Relaxed structures: Pmmn Cu3Al(001) on I-42d ZnSiAs2(110)

4 cells of Cu3Al(001) on 2 of ZnSiAs2(110), with [1-10] along [1-11]; the film is strained by +2.3% and −0.9% in the plane and −0.2% along its normal. The learned potential PET-MAD placed the film on the substrate, for up to three pairs of terminations. DFT then relaxed up to 6 Å on each side of the interface, with the rest of the substrate held and the rest of the film rigid, and the same atoms of each slab alone.

The strained slab of Pmmn Cu3Al(001) alone (24 Al and 72 Cu atoms), relaxed in r2SCAN+rVV10:
96
Lattice="6.734 0 0 2.5526 12.8024 0 0 0 25.6" pbc="T T F"
Cu 1.048 0.976 6.99
Cu 3.038 2.556 6.99
Cu 5.053 4.177 6.99
Cu 7.043 5.756 6.99
Cu 2.324 7.378 6.99
Cu 4.314 8.957 6.99
Cu 6.33 10.578 6.99
Cu 8.32 12.158 6.99
Al 5.41 1.766 7.511
Al 2.682 4.967 7.511
Al 6.686 8.167 7.511
Al 3.958 11.368 7.511
Cu 3.408 0.166 7.572
Cu 0.679 3.366 7.572
Cu 4.684 6.567 7.572
Cu 1.955 9.768 7.572
Al 2.043 1.766 9.115
Al 6.048 4.967 9.115
Al 3.319 8.167 9.115
Al 7.325 11.368 9.115
Cu 0.041 0.166 9.151
Cu 4.046 3.366 9.151
Cu 1.317 6.567 9.151
Cu 5.322 9.767 9.15
Cu 4.411 0.968 9.839
Cu 6.41 2.564 9.839
Cu 1.682 4.168 9.839
Cu 3.681 5.765 9.839
Cu 5.687 7.369 9.839
Cu 7.686 8.966 9.839
Cu 2.958 10.57 9.839
Cu 4.957 12.166 9.839
Cu 1.039 0.963 11.316
Cu 3.047 2.569 11.316
Cu 5.044 4.164 11.316
Cu 7.052 5.769 11.316
Cu 2.315 7.364 11.316
Cu 4.323 8.97 11.315
Cu 6.32 10.565 11.316
Cu 8.328 12.171 11.316
Cu 3.407 0.166 12.063
Al 5.41 1.766 12.076
Cu 0.678 3.366 12.063
Al 2.681 4.967 12.076
Cu 4.683 6.567 12.063
Al 6.686 8.167 12.076
Cu 1.954 9.768 12.063
Al 3.958 11.368 12.076
Cu 0.04 0.166 13.539
Al 2.043 1.766 13.527
Cu 4.045 3.366 13.539
Al 6.048 4.966 13.527
Cu 1.316 6.567 13.539
Al 3.319 8.167 13.527
Cu 5.322 9.767 13.539
Al 7.324 11.368 13.527
Cu 4.408 0.963 14.261
Cu 6.412 2.568 14.261
Cu 1.679 4.164 14.261
Cu 3.684 5.769 14.261
Cu 5.684 7.364 14.261
Cu 7.689 8.969 14.261
Cu 2.955 10.565 14.261
Cu 4.96 12.17 14.261
Cu 1.049 0.972 15.74
Cu 3.039 2.561 15.739
Cu 5.054 4.172 15.74
Cu 7.044 5.761 15.739
Cu 2.326 7.373 15.74
Cu 4.316 8.962 15.739
Cu 6.331 10.574 15.74
Cu 8.321 12.163 15.739
Cu 3.409 0.166 16.422
Al 5.412 1.766 16.434
Cu 0.68 3.366 16.422
Al 2.684 4.967 16.434
Cu 4.685 6.567 16.422
Al 6.689 8.167 16.434
Cu 1.956 9.767 16.422
Al 3.96 11.368 16.434
Cu 0.043 0.164 17.977
Cu 4.048 3.365 17.977
Cu 1.319 6.565 17.977
Cu 5.324 9.766 17.977
Al 2.047 1.767 18.06
Al 6.052 4.968 18.06
Al 3.323 8.168 18.06
Al 7.328 11.369 18.06
Cu 4.415 0.975 18.565
Cu 6.41 2.558 18.563
Cu 1.687 4.175 18.565
Cu 3.681 5.758 18.563
Cu 5.692 7.376 18.565
Cu 7.686 8.959 18.563
Cu 2.963 10.577 18.565
Cu 4.957 12.16 18.563

The interface (24 Al, 48 As, 72 Cu, 24 Si and 24 Zn atoms), relaxed in r2SCAN+rVV10:
192
Lattice="6.734 0 0 2.5526 12.8024 0 0 0 50.4" pbc="T T F"
As 1.37 3.942 7.381
As 6.013 10.343 7.381
As 5.725 0.596 7.686
As 3.635 6.998 7.686
Zn 6.029 3.013 8.18
Si 1.563 6.024 8.203
Zn 3.938 9.414 8.18
Si 6.207 12.425 8.203
Zn 2.264 3.272 9.624
Zn 6.907 9.673 9.624
As 2.271 0.794 9.676
Si 4.679 6.389 9.712
As 6.914 7.196 9.676
Si 2.588 12.79 9.712
As 4.592 4.024 9.818
As 2.501 10.425 9.818
Zn 3.385 0.008 11.735
As 5.685 0.818 11.67
Si 5.686 3.183 11.731
As 1.19 3.961 11.748
Zn 1.294 6.41 11.735
As 3.595 7.219 11.67
Si 3.595 9.584 11.731
As 5.833 10.363 11.748
As 4.556 3.96 13.644
As 2.466 10.362 13.644
Zn 0 0 13.694
As 2.293 0.841 13.744
Si 2.322 3.201 13.694
Zn 4.643 6.401 13.694
As 6.936 7.242 13.744
Si 6.965 9.602 13.694
As 1.248 4.041 15.621
As 5.891 10.442 15.621
Si 3.367 0 15.671
As 5.602 0.76 15.721
Zn 5.689 3.201 15.671
Si 1.276 6.401 15.671
As 3.511 7.161 15.721
Zn 3.598 9.602 15.671
Si 0 0 17.648
As 2.235 0.76 17.598
Zn 2.322 3.201 17.648
Si 4.643 6.401 17.648
As 6.878 7.161 17.598
Zn 6.965 9.602 17.648
As 4.615 4.041 17.698
As 2.524 10.442 17.698
Zn 3.367 0 19.625
As 5.66 0.841 19.575
Si 5.689 3.201 19.625
Zn 1.276 6.401 19.625
As 3.569 7.242 19.575
Si 3.598 9.602 19.625
As 1.189 3.96 19.675
As 5.833 10.362 19.675
Zn 0 0 21.602
Si 2.322 3.201 21.602
As 4.556 3.96 21.552
Zn 4.643 6.401 21.602
Si 6.965 9.602 21.602
As 2.466 10.362 21.552
As 2.293 0.841 21.652
As 6.936 7.242 21.652
As 1.248 4.041 23.529
As 5.891 10.442 23.529
Si 3.367 0 23.579
As 5.602 0.76 23.629
Zn 5.689 3.201 23.579
Si 1.276 6.401 23.579
As 3.511 7.161 23.629
Zn 3.598 9.602 23.579
As 2.22 0.762 25.521
As 4.583 4.036 25.534
As 6.886 7.168 25.49
Zn 6.988 9.608 25.541
Si 9.274 12.795 25.546
Zn 2.296 3.199 25.585
Si 4.655 6.395 25.558
As 2.542 10.446 25.615
As 5.595 0.831 27.448
Zn 1.346 6.311 27.413
Si 5.641 3.203 27.455
As 3.612 7.26 27.504
Si 3.68 9.61 27.505
As 1.126 3.906 27.629
As 5.905 10.349 27.589
Zn 5.869 12.76 27.555
As 4.332 4.217 29.088
Zn 2.557 12.717 29.34
As 7.081 7.147 29.476
Si 7.044 9.498 29.524
As 2.609 10.218 29.575
As 2.377 0.828 29.706
Si 2.156 3.422 29.715
Zn 4.583 6.703 29.717
Al 2.036 7.046 31.337
Cu 3.826 8.771 31.266
Al 4.762 3.853 31.439
Cu 6.663 5.554 31.374
Cu 7.958 11.968 31.441
Al 5.862 10.383 31.469
Al 0.613 0.796 31.604
Cu 2.717 2.284 31.629
Cu 2.288 4.662 31.943
Cu 6.202 7.925 32.036
Cu 5.581 12.726 32.001
Cu 5.072 1.519 32.139
Cu 7.061 3.182 32.086
Cu 4.259 6.324 32.108
Cu 8.252 9.486 32.133
Cu 3.518 11.094 32.096
Cu 7.69 6.314 33.532
Cu 4.89 9.481 33.548
Cu 3.694 3.156 33.628
Cu 5.699 4.763 33.555
Cu 2.916 7.944 33.567
Cu 6.932 11.15 33.574
Cu 1.657 1.544 33.693
Cu 8.942 12.688 33.667
Al 4.017 0.732 34.312
Cu 6.045 2.336 34.325
Al 1.316 3.946 34.339
Cu 3.288 5.536 34.275
Al 5.291 7.109 34.329
Cu 7.25 8.714 34.265
Al 2.551 10.307 34.349
Cu 4.575 11.925 34.261
Al 0.656 0.725 35.837
Cu 2.682 2.331 35.828
Al 4.681 3.947 35.795
Cu 6.676 5.54 35.794
Al 1.931 7.131 35.778
Cu 3.943 8.723 35.801
Al 5.929 10.326 35.782
Cu 7.923 11.923 35.812
Cu 5.031 1.532 36.559
Cu 7.028 3.126 36.558
Cu 2.302 4.733 36.559
Cu 4.299 6.327 36.558
Cu 6.307 7.934 36.559
Cu 8.305 9.527 36.558
Cu 3.578 11.134 36.559
Cu 5.576 12.728 36.558
Cu 1.664 1.532 38.005
Cu 3.661 3.126 38.006
Cu 5.669 4.733 38.005
Cu 7.666 6.327 38.006
Cu 2.94 7.934 38.005
Cu 4.937 9.527 38.006
Cu 6.945 11.134 38.005
Cu 8.943 12.728 38.006
Al 4.027 0.73 38.728
Cu 6.03 2.329 38.732
Al 1.298 3.93 38.728
Cu 3.301 5.529 38.732
Al 5.304 7.131 38.728
Cu 7.306 8.73 38.732
Al 2.575 10.332 38.728
Cu 4.577 11.931 38.732
Al 0.66 0.729 40.217
Cu 2.663 2.329 40.237
Al 4.665 3.929 40.217
Cu 6.668 5.529 40.237
Al 1.937 7.13 40.217
Cu 3.939 8.73 40.237
Al 5.942 10.331 40.217
Cu 7.944 11.93 40.237
Cu 5.029 1.528 40.911
Cu 7.032 3.128 40.911
Cu 2.301 4.729 40.911
Cu 4.303 6.329 40.911
Cu 6.306 7.929 40.911
Cu 8.308 9.53 40.911
Cu 3.577 11.13 40.911
Cu 5.58 12.73 40.911
Cu 1.661 1.524 42.461
Cu 3.67 3.127 42.461
Cu 5.666 4.724 42.461
Cu 7.675 6.328 42.461
Cu 2.938 7.925 42.461
Cu 4.946 9.529 42.461
Cu 6.943 11.126 42.461
Cu 8.951 12.729 42.461
Cu 6.033 2.325 43.044
Cu 3.304 5.526 43.044
Cu 7.309 8.726 43.044
Cu 4.581 11.927 43.044
Al 4.03 0.726 43.093
Al 1.301 3.926 43.093
Al 5.306 7.127 43.093
Al 2.577 10.327 43.093

The strained slab of Pmmn Cu3Al(001) alone (24 Al and 72 Cu atoms), relaxed in r2SCAN+rVV10:
96
Lattice="6.734 0 0 2.5526 12.8024 0 0 0 25.6" pbc="T T F"
Al 0.661 0.73 6.941
Al 4.666 3.931 6.941
Al 1.937 7.131 6.941
Al 5.942 10.332 6.941
Cu 2.663 2.33 7.008
Cu 6.668 5.531 7.008
Cu 3.94 8.731 7.008
Cu 7.945 11.932 7.008
Cu 5.032 1.536 7.585
Cu 7.027 3.125 7.585
Cu 2.304 4.736 7.585
Cu 4.299 6.326 7.585
Cu 6.309 7.937 7.585
Cu 8.304 9.527 7.585
Cu 3.58 11.137 7.585
Cu 5.575 12.727 7.585
Cu 1.66 1.53 9.127
Cu 3.665 3.134 9.127
Cu 5.665 4.73 9.127
Cu 7.67 6.334 9.127
Cu 2.936 7.931 9.127
Cu 4.941 9.535 9.127
Cu 6.942 11.132 9.127
Cu 8.946 12.735 9.127
Al 4.027 0.732 9.832
Cu 6.029 2.332 9.821
Al 1.298 3.932 9.832
Cu 3.3 5.532 9.821
Al 5.303 7.133 9.832
Cu 7.305 8.733 9.821
Al 2.574 10.333 9.832
Cu 4.577 11.934 9.821
Al 0.66 0.732 11.325
Cu 2.662 2.332 11.323
Al 4.665 3.933 11.325
Cu 6.667 5.533 11.323
Al 1.936 7.133 11.325
Cu 3.938 8.733 11.323
Al 5.941 10.334 11.325
Cu 7.944 11.934 11.323
Cu 5.03 1.536 12.076
Cu 7.027 3.129 12.075
Cu 2.301 4.736 12.076
Cu 4.299 6.33 12.075
Cu 6.307 7.937 12.076
Cu 8.304 9.531 12.075
Cu 3.578 11.137 12.076
Cu 5.575 12.731 12.075
Cu 1.663 1.535 13.523
Cu 3.66 3.129 13.523
Cu 5.668 4.736 13.523
Cu 7.666 6.33 13.523
Cu 2.939 7.937 13.523
Cu 4.937 9.53 13.523
Cu 6.944 11.137 13.523
Cu 8.942 12.731 13.523
Al 4.027 0.733 14.245
Cu 6.029 2.332 14.249
Al 1.298 3.933 14.245
Cu 3.3 5.532 14.249
Al 5.303 7.134 14.245
Cu 7.305 8.733 14.249
Al 2.574 10.335 14.245
Cu 4.576 11.934 14.249
Al 0.66 0.732 15.734
Al 4.665 3.933 15.734
Al 1.936 7.133 15.734
Al 5.941 10.334 15.734
Cu 2.662 2.332 15.755
Cu 6.667 5.532 15.755
Cu 3.938 8.733 15.755
Cu 7.944 11.933 15.755
Cu 5.029 1.531 16.429
Cu 7.031 3.131 16.429
Cu 2.3 4.732 16.429
Cu 4.303 6.332 16.429
Cu 6.305 7.932 16.429
Cu 8.308 9.533 16.429
Cu 3.576 11.133 16.429
Cu 5.579 12.733 16.429
Cu 1.661 1.527 17.978
Cu 3.669 3.131 17.978
Cu 5.666 4.727 17.978
Cu 7.674 6.331 17.978
Cu 2.937 7.928 17.978
Cu 4.945 9.532 17.978
Cu 6.942 11.129 17.978
Cu 8.951 12.732 17.978
Al 4.029 0.729 18.61
Cu 6.032 2.328 18.561
Al 1.3 3.929 18.61
Cu 3.304 5.529 18.561
Al 5.305 7.13 18.61
Cu 7.309 8.729 18.561
Al 2.576 10.33 18.61
Cu 4.58 11.93 18.561
